Relaxed point defects in HfGe (Pnma)

Each is one defect in a periodic cell, named by the atoms that it adds and removes. Nearby atoms may have rearranged, and its site needn't be the most stable one. Unless it was free, the lattice is the bulk crystal's, which may come from another functional.

One interstitial S atom (Ge32Hf32S), relaxed in r2SCAN with the lattice free:
65
Lattice="-0.0077 0 10.7128 7.0195 7.8758 5.3513 -7.0195 7.8758 -5.3513" pbc="T T T"
Hf -4.754 6.88 -1.948
Ge -3.177 4.898 -0.856
Ge -3.149 8.83 -0.839
Hf -1.286 2.938 -0.702
Hf -1.263 6.867 -0.731
Hf -1.216 10.813 -0.715
Hf -5.734 8.75 0.772
Ge -3.819 6.839 0.85
Ge -3.698 10.813 0.909
Ge -0.36 2.938 1.789
Ge -0.347 6.882 1.804
Ge -0.347 14.745 1.804
Ge -0.33 10.813 1.86
Hf -2.267 4.883 1.964
Hf -2.234 8.822 1.969
Hf -2.234 12.805 1.969
Hf 2.523 2.938 3.227
Ge 0.269 0.854 3.379
Ge 0.269 5.021 3.379
Hf -4.786 6.902 3.398
Hf 2.266 6.871 3.404
Hf 2.234 10.813 3.433
Ge 0.341 8.841 3.521
Ge 0.341 12.785 3.521
Ge 3.871 4.921 4.513
Ge -3.257 4.971 4.512
Ge -3.169 8.844 4.491
Ge 3.842 8.853 4.496
Hf -1.274 6.884 4.631
Hf 5.757 6.883 4.62
Hf -1.239 10.813 4.629
Hf -1.547 2.938 4.657
S 0.822 2.938 4.878
Hf 1.285 5.001 6.124
Hf 1.241 8.832 6.082
Hf -5.769 8.871 6.086
Ge -3.802 10.813 6.064
Hf 1.241 12.795 6.082
Ge -3.872 6.894 6.209
Ge 3.201 6.912 6.202
Ge 3.14 10.813 6.205
Ge -0.363 6.882 7.195
Ge -0.33 10.813 7.189
Ge -0.363 14.744 7.195
Ge -0.384 2.938 7.339
Hf -2.283 4.909 7.294
Hf -2.244 8.845 7.295
Hf 4.753 8.868 7.316
Hf -2.244 12.782 7.295
Hf 2.238 2.938 8.717
Hf 2.233 6.849 8.75
Hf 2.23 10.813 8.766
Ge 0.315 0.972 8.912
Ge 0.315 4.903 8.912
Ge 0.324 8.833 8.868
Ge 0.324 12.794 8.868
Ge 3.85 4.907 9.843
Ge 3.763 8.78 9.863
Hf 5.745 6.867 9.982
Hf 1.25 4.88 11.438
Hf 1.227 8.835 11.433
Hf 1.227 12.791 11.433
Ge 3.148 6.857 11.56
Ge 3.099 10.813 11.603
Hf 4.737 8.842 12.645
